Relaxed structures from a DFT study of 2,2,6,6-tetramethyl-3,5-heptanedione (enol) adsorbed on α-cristobalite SiO2(101) with 2.4 OSiMe3 and 2.4 OH per nm²

They can include metastable forms and reference structures, such as a clean host or a free molecule. Learned potentials proposed many of the starting structures, and made any amorphous part.

A slab (C23H68O66Si36), relaxed in r2SCAN+rVV10 with the first 40 atoms held:
193
Lattice="12.8567 0 0 -2.0524 12.6918 0 0 0 36" pbc="T T F"
H 7.08 2.814 5
H 3.353 5.987 5
H -0.375 9.16 5
H 8.755 12.333 5
H 1.73 0.184 5.474
H 10.859 3.357 5.474
H 7.132 6.53 5.474
H 3.405 9.703 5.474
O 5.86 1.102 6.332
O 2.133 4.275 6.332
O 11.262 7.448 6.332
O 7.535 10.621 6.332
Si 6.589 2.542 6.355
Si 2.862 5.715 6.355
Si -0.866 8.888 6.355
Si 8.264 12.061 6.355
Si 2.254 0.294 6.843
O 9.267 0.518 6.773
Si 11.383 3.467 6.843
O 5.539 3.691 6.773
Si 7.656 6.64 6.843
O 1.812 6.864 6.773
Si 3.929 9.813 6.843
O 10.941 10.037 6.773
O 0 2.816 6.898
O 9.129 5.989 6.898
O 5.402 9.162 6.898
O 1.675 12.335 6.898
Si 5.232 0.017 7.345
O 2.383 1.84 7.29
Si 1.505 3.19 7.345
O 11.512 5.013 7.29
Si 10.634 6.363 7.345
O 7.785 8.186 7.29
Si 6.907 9.536 7.345
O 4.058 11.358 7.29
O 7.806 2.577 7.414
O 4.078 5.75 7.414
O 0.351 8.923 7.414
O 9.48 12.096 7.414
Si 9.104 1.724 7.833
Si 5.376 4.894 7.839
Si 1.646 8.066 7.842
O 10.412 2.671 7.865
O 6.683 5.845 7.865
O 2.956 9.012 7.867
Si 10.779 11.233 7.86
O -0.775 12.191 7.865
O 5.24 0.638 8.837
O 1.548 3.795 8.845
O 10.704 6.994 8.835
O 6.921 10.165 8.843
O 8.882 1.138 9.313
O 5.17 4.303 9.324
O 1.416 7.465 9.32
O 10.608 10.633 9.354
O 9.66 5.021 10.172
O 5.83 8.226 10.199
Si 4.837 0.194 10.34
O 0.574 1.846 10.313
Si 10.275 6.511 10.313
Si 6.49 9.696 10.329
O 2.122 11.413 10.267
Si 1.172 3.346 10.35
O 11.127 0.631 10.611
Si 9.617 1.164 10.745
O 7.394 3.791 10.664
O 3.61 6.889 10.668
Si 5.884 4.343 10.768
Si 2.118 7.498 10.772
O -0.105 10.089 10.847
O 0.043 4.344 10.939
O 9.142 7.501 10.899
Si -1.62 10.646 10.851
O 3.768 1.229 10.959
O 5.401 10.692 10.993
Si 8.881 4.067 11.224
Si 5.084 7.226 11.233
O 6.168 0.254 11.251
Si 12.574 0.881 11.294
O 2.46 3.452 11.315
O 11.528 6.536 11.33
O 7.769 9.7 11.309
Si 1.41 10.418 11.334
O 9.659 2.661 11.37
O 5.933 5.856 11.36
O 2.214 9.003 11.355
O -1.604 12.148 11.45
O 8.783 0.192 11.713
O 5.055 3.405 11.769
O 1.257 6.579 11.777
O 10.34 9.689 11.805
Si 5.336 12.075 11.837
Si 3.685 2.552 11.878
Si -0.073 5.666 11.863
Si 8.99 8.8 11.857
O 8.884 4.746 12.701
O 5.044 7.871 12.723
O 12.444 1.517 12.783
H 8.418 5.583 12.797
H 4.638 8.74 12.813
O 1.504 11.156 12.756
H 12.088 2.409 12.854
H 7.647 2.168 13.336
O 8.685 8.283 13.347
O 3.466 2.199 13.43
O -0.265 5.201 13.394
O 5.126 11.794 13.406
H 2.6 5.296 13.566
H 1.395 10.694 13.609
H 4.338 5.031 13.744
H 10.905 7.903 13.841
H -0.202 8.149 13.794
H 5.994 1.955 13.917
H 6.515 6.119 13.987
H 6.441 9.983 14.056
C 7.044 1.856 14.192
C 3.371 4.933 14.247
H 9.891 0.517 14.28
C -1.028 7.749 14.392
H -0.185 11.916 14.546
Si 7.491 0.121 14.691
H 0.676 3.209 14.7
Si 3.146 3.154 14.755
H 9.993 4.855 14.834
Si -0.662 5.978 14.812
Si 7.849 8.071 14.765
H -1.197 10.491 14.77
C 7.141 6.35 14.852
C 6.498 9.334 14.929
H 7.256 2.561 15.001
H 7.891 5.567 14.971
C 9.309 0.129 15.12
H 1.275 1.619 15.132
H 3.398 5.597 15.112
H 5.525 8.86 15.052
O 1.508 9.955 15.173
C 1.424 2.687 15.297
H -1.073 8.347 15.304
C -0.831 11.397 15.255
H 2.712 9.047 15.449
H 7.66 11.843 15.38
C 10.813 4.97 15.544
H -1.688 12.043 15.457
H 6.485 6.308 15.728
H 1.556 6.682 15.653
H 11.194 3.969 15.769
H 6.673 9.969 15.799
H 3.33 12.151 15.752
H 9.476 0.799 15.969
H 5.289 3.394 15.963
C 0.743 6.06 16.03
C 4.376 2.818 16.121
O 3.321 8.529 16.081
H 9.479 9.325 16.119
C 4.373 12.17 16.077
H 4.659 1.769 16.21
H 9.815 7.593 16.247
C 9.021 8.335 16.189
H 1.153 5.093 16.316
C 1.076 10.156 16.339
H 4.652 11.147 16.34
H 3.17 0.191 16.425
H 1.237 2.9 16.352
H 10.424 5.389 16.475
C -0.107 11.09 16.568
H 0.355 6.543 16.934
H 6.495 0.097 16.976
H 3.946 3.131 17.078
H 4.247 6.442 17.128
H 8.453 8.3 17.124
C 0.462 12.397 17.148
C 2.835 8.757 17.284
H -1.397 9.475 17.291
H 1.693 0.39 17.369
H 5.528 8.591 17.457
C 1.723 9.546 17.456
C -1.083 10.478 17.583
H 10.881 11.105 17.641
H 2.784 6.115 18.064
C 3.76 6.602 18.09
H 1.027 12.222 18.066
C 3.623 8.102 18.395
C 5.023 8.741 18.411
H 1.347 9.72 18.449
H 4.965 9.814 18.607
H -0.655 10.423 18.585
H 4.364 6.129 18.867
H 5.622 8.279 19.2
H 1.955 7.863 19.775
C 2.96 8.289 19.757
H 2.898 9.343 20.034
H 3.554 7.781 20.517

A slab (C23H68O66Si36), relaxed in r2SCAN+rVV10 with the first 40 atoms held:
193
Lattice="12.8567 0 0 -2.0524 12.6918 0 0 0 36" pbc="T T F"
H 7.08 2.814 5
H 3.353 5.987 5
H -0.375 9.16 5
H 8.755 12.333 5
H 1.73 0.184 5.474
H 10.859 3.357 5.474
H 7.132 6.53 5.474
H 3.405 9.703 5.474
O 5.86 1.102 6.332
O 2.133 4.275 6.332
O 11.262 7.448 6.332
O 7.535 10.621 6.332
Si 6.589 2.542 6.355
Si 2.862 5.715 6.355
Si -0.866 8.888 6.355
Si 8.264 12.061 6.355
Si 2.254 0.294 6.843
O 9.267 0.518 6.773
Si 11.383 3.467 6.843
O 5.539 3.691 6.773
Si 7.656 6.64 6.843
O 1.812 6.864 6.773
Si 3.929 9.813 6.843
O 10.941 10.037 6.773
O 0 2.816 6.898
O 9.129 5.989 6.898
O 5.402 9.162 6.898
O 1.675 12.335 6.898
Si 5.232 0.017 7.345
O 2.383 1.84 7.29
Si 1.505 3.19 7.345
O 11.512 5.013 7.29
Si 10.634 6.363 7.345
O 7.785 8.186 7.29
Si 6.907 9.536 7.345
O 4.058 11.358 7.29
O 7.806 2.577 7.414
O 4.078 5.75 7.414
O 0.351 8.923 7.414
O 9.48 12.096 7.414
Si 9.107 1.719 7.843
Si 5.376 4.894 7.842
Si 1.648 8.07 7.835
O 10.409 2.675 7.866
O 6.682 5.844 7.866
O 2.958 9.015 7.865
Si 10.777 11.235 7.855
O -0.773 12.188 7.865
O 5.257 0.642 8.835
O 10.67 7.003 8.829
O 6.966 10.158 8.837
O 1.508 3.787 8.857
O 8.933 1.105 9.322
O 5.167 4.303 9.327
O 1.416 7.494 9.318
O 10.578 10.643 9.347
O 9.638 5.062 10.235
O 5.884 8.208 10.201
O 2.059 11.422 10.214
Si 4.799 0.19 10.315
O 0.477 1.895 10.343
Si 10.255 6.555 10.322
Si 6.502 9.697 10.31
Si 1.109 3.382 10.377
O 3.629 6.948 10.632
O 7.377 3.801 10.695
O 11.091 0.576 10.822
Si 9.587 1.15 10.799
Si 5.863 4.338 10.783
Si 2.137 7.545 10.756
O -0.139 10.065 10.806
Si -1.64 10.669 10.835
O 3.709 1.219 10.911
O 9.131 7.561 10.905
O 5.367 10.706 10.857
O 0.034 4.423 10.989
Si 5.098 7.237 11.232
O 6.077 0.21 11.297
O 2.42 3.452 11.325
Si 8.867 4.074 11.264
O 11.537 6.631 11.292
O 2.219 9.053 11.35
O 7.732 9.742 11.349
Si 1.363 10.425 11.289
Si 12.578 0.903 11.379
O 9.626 2.659 11.369
O 5.895 5.843 11.387
O -1.54 12.176 11.415
O 8.681 0.209 11.743
Si 3.641 2.536 11.848
O 5.017 3.38 11.76
O 1.289 6.63 11.759
O 10.304 9.764 11.816
Si 5.277 12.017 11.8
Si -0.077 5.772 11.871
Si 8.972 8.849 11.877
O 5.035 7.885 12.718
O -0.221 1.641 12.804
O 8.876 4.693 12.761
H 4.656 8.765 12.819
O 1.409 11.073 12.78
H 8.494 5.566 12.889
H 1.005 11.939 12.896
O 5.064 11.544 13.323
O 3.436 2.073 13.378
O -0.279 5.52 13.447
O 8.687 8.333 13.369
H -0.099 8.652 13.365
H 12.151 1.447 13.62
H 7.646 1.89 13.6
H 5.908 1.672 13.819
H 11.13 8.25 13.901
H 4.135 5.101 14.02
H 2.334 7.102 14.238
C -0.681 8.263 14.204
C 6.879 1.53 14.293
H 1.189 3.973 14.335
H 6.936 5.926 14.35
H 6.272 9.754 14.42
H 5.478 4.075 14.527
H 9.645 0.079 14.628
Si -0.043 6.589 14.705
Si 5.166 12.442 14.722
Si 3.347 2.877 14.833
C 4.455 4.373 14.77
Si 8.051 8.061 14.873
H -0.576 8.979 15.024
H 10.298 11.871 15.035
H 0.847 0.306 15.075
H 0.946 2.429 15.104
C 1.574 3.318 15.117
H 8.519 5.572 15.072
C 7.669 6.255 15.092
C 1.761 6.811 15.122
H 5.611 8.256 15.059
C 6.441 8.958 15.145
H 6.935 2.171 15.175
O 11.455 1.718 15.349
C 6.904 12.374 15.377
H 10.297 2.815 15.476
H 2.947 11.665 15.46
H 2.227 5.925 15.55
H 7.23 11.372 15.646
H 4.475 4.885 15.736
C -1.775 12.287 15.674
H 1.853 7.624 15.85
H 10.826 5.733 15.881
H 9.651 9.638 15.903
C 3.951 11.651 15.887
O 9.616 3.296 16.044
H 4.232 10.606 16.039
H -1.105 11.473 15.962
H 3.4 0.768 16.146
H 4.989 1.534 16.128
H 1.437 3.815 16.082
C 11.879 5.861 16.14
H 7.177 6.149 16.064
H 10.186 7.981 16.148
C 9.309 8.626 16.125
H 6.414 9.395 16.146
C 3.919 1.728 16.183
H 9.041 0.316 16.265
H -0.588 4.873 16.393
C 11.578 1.361 16.545
H 7.292 3.775 16.828
C 12.545 0.241 16.927
H 3.916 12.139 16.863
H -0.916 6.492 17.03
H 8.867 8.633 17.125
H 3.712 2.178 17.158
H 8.896 11.471 17.218
H 1.334 1.639 17.259
C 9.825 2.895 17.282
H 9.076 5.498 17.414
C 10.802 1.977 17.576
H 7.205 2.244 17.716
C 0.807 0.848 17.791
C 7.444 3.308 17.801
C 9.756 11.869 17.756
H 1.53 0.069 18.045
H 10.439 11.042 17.964
C 8.886 3.512 18.294
C 9.188 5.017 18.383
H 6.749 3.755 18.515
H 10.934 1.661 18.596
H 0.412 1.261 18.72
H 10.206 5.19 18.737
H 9.409 12.265 18.711
H 8.493 5.483 19.085
H 8.842 1.812 19.659
C 9.042 2.885 19.678
H 10.041 3.047 20.085
H 8.328 3.348 20.361

A slab (C23H68O66Si36), relaxed in r2SCAN+rVV10 with the first 40 atoms held:
193
Lattice="12.8567 0 0 -2.0524 12.6918 0 0 0 36" pbc="T T F"
H 7.08 2.814 5
H 3.353 5.987 5
H -0.375 9.16 5
H 8.755 12.333 5
H 1.73 0.184 5.474
H 10.859 3.357 5.474
H 7.132 6.53 5.474
H 3.405 9.703 5.474
O 5.86 1.102 6.332
O 2.133 4.275 6.332
O 11.262 7.448 6.332
O 7.535 10.621 6.332
Si 6.589 2.542 6.355
Si 2.862 5.715 6.355
Si -0.866 8.888 6.355
Si 8.264 12.061 6.355
Si 2.254 0.294 6.843
O 9.267 0.518 6.773
Si 11.383 3.467 6.843
O 5.539 3.691 6.773
Si 7.656 6.64 6.843
O 1.812 6.864 6.773
Si 3.929 9.813 6.843
O 10.941 10.037 6.773
O 0 2.816 6.898
O 9.129 5.989 6.898
O 5.402 9.162 6.898
O 1.675 12.335 6.898
Si 5.232 0.017 7.345
O 2.383 1.84 7.29
Si 1.505 3.19 7.345
O 11.512 5.013 7.29
Si 10.634 6.363 7.345
O 7.785 8.186 7.29
Si 6.907 9.536 7.345
O 4.058 11.358 7.29
O 7.806 2.577 7.414
O 4.078 5.75 7.414
O 0.351 8.923 7.414
O 9.48 12.096 7.414
Si 9.104 1.722 7.835
Si 5.377 4.892 7.847
Si 1.648 8.069 7.839
O 10.41 2.671 7.866
O 6.681 5.845 7.866
O 2.957 9.015 7.865
Si 10.778 11.235 7.854
O -0.774 12.19 7.865
O 5.271 0.638 8.836
O 10.673 7 8.828
O 6.942 10.149 8.847
O 1.522 3.801 8.851
O 8.884 1.12 9.31
O 5.186 4.295 9.334
O 1.426 7.485 9.323
O 10.587 10.641 9.345
O 9.614 5.07 10.229
O 2.118 11.406 10.236
Si 4.835 0.186 10.321
O 0.484 1.889 10.3
Si 10.251 6.554 10.319
O 5.88 8.222 10.258
Si 6.513 9.707 10.34
Si 1.122 3.372 10.359
O 11.096 0.572 10.659
O 7.379 3.773 10.741
O 3.634 6.934 10.657
Si 9.599 1.159 10.753
Si 5.865 4.325 10.8
Si 2.139 7.525 10.768
O -0.111 10.094 10.789
Si -1.62 10.669 10.829
O 3.729 1.209 10.899
O 9.141 7.569 10.901
O 5.399 10.72 10.931
O 0.024 4.381 10.987
O 6.114 0.234 11.301
Si 12.552 0.882 11.296
O 9.688 2.668 11.331
O 2.415 3.428 11.326
Si 8.88 4.066 11.268
O 11.541 6.606 11.283
Si 5.1 7.227 11.269
O 7.77 9.754 11.348
Si 1.389 10.42 11.301
O 5.906 5.833 11.394
O 2.212 9.029 11.368
O -1.547 12.182 11.405
O 8.725 0.239 11.738
O 5.003 3.378 11.776
O 1.286 6.594 11.761
O 10.344 9.753 11.811
Si 5.315 12.06 11.839
Si 3.64 2.512 11.852
Si -0.081 5.741 11.863
Si 9.002 8.853 11.883
O 12.456 1.487 12.798
O 8.928 4.659 12.776
O 5.028 7.837 12.771
O 1.429 11.057 12.793
H 12.065 2.358 12.912
H 4.673 8.724 12.888
H 1.06 11.936 12.923
H 8.479 5.49 12.961
O 3.4 2.017 13.364
O -0.307 5.415 13.42
O 8.739 8.336 13.373
H -0.035 8.51 13.436
O 5.127 11.68 13.388
H 7.664 2.116 13.638
H 5.96 1.725 13.885
H 11.14 8.204 13.87
H 3.874 5.021 14.086
C -0.692 8.146 14.231
H 9.849 0.252 14.325
C 6.951 1.673 14.339
H 6.875 6.055 14.3
H 6.458 9.928 14.326
H 0.944 3.662 14.408
H 2.243 6.89 14.537
H 5.266 4.06 14.585
Si -0.183 6.434 14.742
Si 5.391 12.613 14.749
C 4.23 4.305 14.832
Si 3.213 2.741 14.854
Si 8.08 8.128 14.884
H 0.885 2.031 15.077
C 1.397 2.994 15.142
H 8.415 5.63 15.093
C 7.589 6.342 15.081
H 5.659 8.54 15.059
H -0.591 8.842 15.068
C 6.552 9.163 15.096
H 6.95 2.305 15.231
C 7.203 12.631 15.188
C 1.576 6.552 15.335
H 7.584 11.67 15.532
H 1.966 5.616 15.732
H 10.556 5.609 15.723
H 3.3 11.771 15.734
H 4.233 4.813 15.799
H 9.697 9.665 15.936
H 9.428 0.672 15.98
C 11.598 5.661 16.044
H 7.059 6.241 16.032
H 3.319 0.618 16.123
H 4.9 1.403 16.109
H 1.216 3.407 16.138
H 1.622 7.297 16.135
H 6.58 9.653 16.07
C 4.336 11.838 16.07
C 3.829 1.584 16.171
H 11.934 4.638 16.228
H 10.198 7.994 16.208
C 9.335 8.656 16.152
H 4.681 10.824 16.275
H 8.719 3.335 16.565
H 4.117 7.552 16.74
H 11.63 6.202 16.992
H 4.354 12.399 17.006
H 8.855 8.675 17.133
H 3.619 2.014 17.155
H 6.48 2.532 17.626
C 9.177 3.253 17.554
H 9.98 3.984 17.618
H 9.606 2.254 17.652
C 4.111 8.042 17.717
H 4.826 8.862 17.698
H 3.486 5.337 17.903
H 3.112 8.451 17.884
O 8.535 5.807 18.469
H 7.999 6.698 18.451
O 6.779 7.504 18.496
H 7.477 1.431 18.582
C 7.036 2.429 18.56
C 7.612 4.881 18.573
C 6.277 5.229 18.637
C 5.907 6.604 18.631
C 8.146 3.472 18.669
H 5.529 4.46 18.723
C 3.46 5.9 18.839
C 4.461 7.053 18.834
H 2.45 6.299 18.953
H 6.329 2.495 19.389
H 3.638 5.209 19.665
C 8.846 3.343 20.034
H 9.266 2.34 20.132
H 9.653 4.07 20.124
C 4.417 7.777 20.189
H 5.114 8.615 20.197
H 3.408 8.156 20.369
H 8.141 3.502 20.852
H 4.678 7.1 21.006

A slab (C23H68O66Si36), relaxed in r2SCAN+rVV10 with the first 40 atoms held:
193
Lattice="12.8567 0 0 -2.0524 12.6918 0 0 0 36" pbc="T T F"
H 7.08 2.814 5
H 3.353 5.987 5
H -0.375 9.16 5
H 8.755 12.333 5
H 1.73 0.184 5.474
H 10.859 3.357 5.474
H 7.132 6.53 5.474
H 3.405 9.703 5.474
O 5.86 1.102 6.332
O 2.133 4.275 6.332
O 11.262 7.448 6.332
O 7.535 10.621 6.332
Si 6.589 2.542 6.355
Si 2.862 5.715 6.355
Si -0.866 8.888 6.355
Si 8.264 12.061 6.355
Si 2.254 0.294 6.843
O 9.267 0.518 6.773
Si 11.383 3.467 6.843
O 5.539 3.691 6.773
Si 7.656 6.64 6.843
O 1.812 6.864 6.773
Si 3.929 9.813 6.843
O 10.941 10.037 6.773
O 0 2.816 6.898
O 9.129 5.989 6.898
O 5.402 9.162 6.898
O 1.675 12.335 6.898
Si 5.232 0.017 7.345
O 2.383 1.84 7.29
Si 1.505 3.19 7.345
O 11.512 5.013 7.29
Si 10.634 6.363 7.345
O 7.785 8.186 7.29
Si 6.907 9.536 7.345
O 4.058 11.358 7.29
O 7.806 2.577 7.414
O 4.078 5.75 7.414
O 0.351 8.923 7.414
O 9.48 12.096 7.414
Si 9.107 1.719 7.843
Si 5.376 4.894 7.843
Si 1.648 8.07 7.835
O 10.409 2.674 7.866
O 6.682 5.844 7.865
O 2.958 9.015 7.865
Si 10.777 11.235 7.855
O -0.773 12.187 7.865
O 5.262 0.64 8.837
O 10.674 7.001 8.828
O 6.965 10.158 8.839
O 1.509 3.786 8.857
O 8.928 1.107 9.323
O 5.169 4.306 9.329
O 1.415 7.494 9.319
O 10.575 10.641 9.345
O 9.652 5.053 10.235
O 5.897 8.201 10.2
O 2.072 11.414 10.209
Si 4.811 0.182 10.317
O 0.487 1.889 10.345
Si 10.264 6.548 10.32
Si 6.513 9.69 10.314
Si 1.116 3.377 10.377
O 3.633 6.952 10.625
O 7.382 3.808 10.693
O 11.094 0.576 10.801
Si 9.589 1.147 10.796
Si 5.865 4.336 10.785
Si 2.141 7.543 10.756
O -0.135 10.066 10.791
Si -1.637 10.665 10.831
O 3.719 1.206 10.92
O 9.136 7.549 10.902
O 5.379 10.693 10.879
O 0.041 4.416 10.992
Si 5.1 7.238 11.231
O 6.089 0.197 11.3
O 2.43 3.446 11.32
Si 8.873 4.072 11.265
O 11.548 6.628 11.288
O 7.748 9.733 11.348
Si 1.365 10.422 11.282
Si 12.577 0.897 11.373
O 9.625 2.654 11.373
O 5.888 5.839 11.397
O 2.218 9.05 11.354
O -1.542 12.17 11.415
O 8.694 0.201 11.745
Si 3.647 2.528 11.849
O 5.025 3.368 11.758
O 1.299 6.623 11.76
O 10.317 9.752 11.814
Si 5.291 12.01 11.815
Si -0.07 5.768 11.871
Si 8.985 8.837 11.876
O 5.03 7.897 12.712
O -0.239 1.63 12.801
O 8.881 4.695 12.761
H 4.683 8.792 12.795
O 1.4 11.079 12.77
H 8.498 5.567 12.887
H 0.981 11.94 12.876
O 5.081 11.545 13.34
O 3.433 2.072 13.381
O -0.278 5.516 13.445
O 8.705 8.315 13.366
H -0.076 8.644 13.383
H 12.103 1.43 13.599
H 5.916 1.714 13.724
H 7.676 1.839 13.658
H 11.141 8.257 13.897
H 4.078 5.118 13.973
C -0.674 8.257 14.212
C 6.832 1.526 14.282
H 1.129 3.939 14.317
H 6.904 5.952 14.325
H 2.331 7.085 14.279
H 5.43 4.113 14.495
H 6.417 9.884 14.514
C 4.406 4.407 14.735
Si -0.054 6.576 14.712
Si 5.004 12.429 14.75
Si 3.318 2.896 14.824
Si 8.07 8.053 14.872
H 5.638 8.36 14.93
H 0.803 0.28 15.026
H -0.571 8.967 15.037
H 10.26 11.84 14.966
H 7.466 12.347 15.003
H 0.933 2.388 15.087
C 1.533 3.297 15.099
H 8.464 5.551 15.072
C 7.633 6.258 15.081
C 6.493 9 15.145
H 6.846 2.173 15.16
C 1.745 6.79 15.153
H 2.685 11.687 15.203
O 11.34 1.636 15.293
H 10.205 2.762 15.441
H 2.201 5.9 15.582
C -1.822 12.254 15.615
H 4.425 4.937 15.691
C 3.641 11.625 15.726
C 6.612 12.326 15.685
H 3.891 10.565 15.832
H 10.805 5.696 15.854
H 1.829 7.598 15.887
H 9.724 9.574 15.898
H -1.152 11.441 15.903
O 9.551 3.262 16.023
H 7.123 6.161 16.045
H 1.384 3.789 16.064
C 11.852 5.833 16.128
H 10.2 7.9 16.149
C 9.346 8.576 16.123
H 3.393 0.828 16.201
H 4.971 1.615 16.174
C 3.898 1.795 16.21
H 6.427 9.313 16.19
H 8.754 0.505 16.34
H 6.686 11.435 16.305
H -0.609 4.846 16.379
C 11.511 1.313 16.493
H 3.523 12.046 16.726
C 12.485 0.197 16.869
H 7.252 3.755 16.86
H -0.961 6.456 17.025
H 8.904 8.601 17.123
H 8.853 11.402 17.107
H 1.269 1.591 17.237
H 3.673 2.278 17.166
C 9.795 2.875 17.26
H 9.049 5.481 17.392
C 10.777 1.957 17.537
C 0.741 0.789 17.749
C 9.685 11.816 17.676
H 7.189 2.228 17.756
C 7.428 3.292 17.831
H 10.373 11.001 17.913
H 1.463 0.006 17.992
C 8.88 3.502 18.29
C 9.18 5.007 18.363
H 10.94 1.657 18.558
H 6.749 3.741 18.559
H 9.293 12.211 18.614
H 0.342 1.183 18.686
H 10.204 5.187 18.696
H 8.496 5.477 19.074
H 8.869 1.81 19.666
C 9.067 2.884 19.674
H 10.075 3.05 20.058
H 8.367 3.35 20.37

A slab (C23H68O66Si36), relaxed in r2SCAN+rVV10 with the first 40 atoms held:
193
Lattice="12.8567 0 0 -2.0524 12.6918 0 0 0 36" pbc="T T F"
H 7.08 2.814 5
H 3.353 5.987 5
H -0.375 9.16 5
H 8.755 12.333 5
H 1.73 0.184 5.474
H 10.859 3.357 5.474
H 7.132 6.53 5.474
H 3.405 9.703 5.474
O 5.86 1.102 6.332
O 2.133 4.275 6.332
O 11.262 7.448 6.332
O 7.535 10.621 6.332
Si 6.589 2.542 6.355
Si 2.862 5.715 6.355
Si -0.866 8.888 6.355
Si 8.264 12.061 6.355
Si 2.254 0.294 6.843
O 9.267 0.518 6.773
Si 11.383 3.467 6.843
O 5.539 3.691 6.773
Si 7.656 6.64 6.843
O 1.812 6.864 6.773
Si 3.929 9.813 6.843
O 10.941 10.037 6.773
O 0 2.816 6.898
O 9.129 5.989 6.898
O 5.402 9.162 6.898
O 1.675 12.335 6.898
Si 5.232 0.017 7.345
O 2.383 1.84 7.29
Si 1.505 3.19 7.345
O 11.512 5.013 7.29
Si 10.634 6.363 7.345
O 7.785 8.186 7.29
Si 6.907 9.536 7.345
O 4.058 11.358 7.29
O 7.806 2.577 7.414
O 4.078 5.75 7.414
O 0.351 8.923 7.414
O 9.48 12.096 7.414
Si 9.103 1.723 7.831
Si 5.377 4.892 7.845
Si 1.647 8.068 7.84
O 10.411 2.67 7.866
O 6.681 5.846 7.866
O 2.957 9.014 7.866
Si 10.778 11.233 7.86
O -0.774 12.189 7.865
O 5.304 0.627 8.831
O 10.656 7.015 8.825
O 6.913 10.173 8.838
O 1.543 3.782 8.86
O 8.867 1.126 9.305
O 5.192 4.293 9.332
O 1.414 7.485 9.323
O 10.595 10.647 9.358
O 9.63 5.061 10.2
O 5.864 8.241 10.237
Si 4.854 0.187 10.312
O 0.517 1.865 10.315
Si 10.256 6.55 10.318
Si 6.497 9.725 10.334
O 2.126 11.411 10.257
Si 1.148 3.351 10.371
O 11.101 0.581 10.606
O 3.625 6.934 10.639
Si 9.604 1.158 10.733
O 7.391 3.788 10.743
O 3.755 1.248 10.82
Si 5.877 4.341 10.795
Si 2.129 7.522 10.767
O -0.113 10.114 10.825
Si -1.631 10.666 10.854
O 0.042 4.363 10.978
O 9.145 7.538 10.952
O 5.397 10.721 10.982
Si 5.091 7.238 11.244
O 6.127 0.252 11.298
Si 12.537 0.88 11.29
O 9.698 2.666 11.323
Si 8.899 4.07 11.252
O 11.56 6.592 11.26
O 7.785 9.763 11.297
Si 1.395 10.426 11.323
O 2.424 3.403 11.366
O 5.918 5.857 11.367
O 2.207 9.025 11.367
O -1.583 12.175 11.446
O 8.752 0.229 11.726
Si 3.681 2.499 11.837
O 5.015 3.41 11.786
O 1.289 6.584 11.766
O 10.337 9.73 11.827
Si -0.074 5.72 11.856
Si 8.978 8.853 11.891
Si 5.323 12.084 11.858
O 8.979 4.685 12.75
O 5.018 7.849 12.746
O 12.37 1.522 12.777
H 11.871 2.345 12.825
O 1.467 11.036 12.822
H 8.485 5.488 12.937
H 4.589 8.702 12.866
H 1.107 11.906 13.023
O 3.545 1.892 13.317
O -0.321 5.37 13.402
O 8.619 8.392 13.384
O 5.13 11.782 13.424
H 7.968 2.165 13.482
H -0.406 8.516 13.618
H 6.23 2.018 13.77
H 10.84 7.829 13.86
H 0.889 3.185 14.046
H 6.645 6.029 13.989
H 2.158 4.404 14.084
C 7.215 1.859 14.211
H -1.141 11.912 14.198
C -1.034 7.949 14.312
H 6.235 9.908 14.275
H 9.936 0.18 14.359
H 2.125 6.926 14.442
C 1.732 3.557 14.626
Si 7.501 0.092 14.726
Si 3.004 2.248 14.832
Si -0.256 6.333 14.761
C 7.27 6.29 14.848
Si 7.835 8.067 14.813
H 11.085 10.405 14.847
H 8.084 5.569 14.938
H 7.311 2.533 15.066
H 5.448 8.594 15.142
C 6.364 9.182 15.076
C -1.624 11.461 15.064
H -1.155 8.556 15.208
H 10.245 11.915 15.168
C 7.245 12.64 15.216
O 2.395 0.812 15.324
C 1.483 6.75 15.31
H 4.901 3.702 15.404
H 1.114 11.142 15.355
H -0.028 1.401 15.467
H 1.357 3.931 15.577
H 7.526 11.656 15.589
H 10.599 5.278 15.735
H 6.641 6.167 15.736
H 3.249 12.363 15.75
C 4.391 2.868 15.895
H 1.965 6.005 15.942
H 1.442 7.688 15.87
H 9.523 0.682 15.997
H 6.474 9.734 16.012
H 5.133 2.101 16.117
C 11.631 5.422 16.064
H 0.282 9.78 16.09
C 4.286 12.239 16.071
H 9.853 7.654 16.232
C 9.014 8.349 16.223
H 9.409 9.366 16.203
C 0.52 10.836 16.213
H 12.053 4.433 16.254
H 4.431 11.182 16.309
C -0.777 11.644 16.329
C 1.624 0.473 16.497
C 0.346 1.326 16.487
H 3.985 3.228 16.844
H 0.54 2.332 16.859
H 6.482 0.123 16.989
H 11.615 5.967 17.011
H 12.397 0.878 17.076
H 1.127 10.935 17.116
H 8.468 8.226 17.164
H 3.561 0.508 17.483
H 11.204 10.047 17.483
C -1.544 11.131 17.551
H 10.303 11.546 17.621
C 2.521 0.714 17.689
H -1.009 11.351 18.478
H 0.331 1.225 18.683
H 4.969 1.685 18.758
C 2.225 1.122 18.93
H 4.774 0.002 19.277
O 0.965 1.388 19.389
C 4.663 1.043 19.587
H 3.411 3.484 19.653
C 3.236 1.347 20.036
H 5.346 1.22 20.419
C 3.154 2.817 20.479
H 2.152 3.068 20.825
H 0.884 12.078 20.934
C 2.881 0.438 21.224
H 3.857 2.999 21.295
H 1.875 0.641 21.588
H 3.586 0.604 22.041
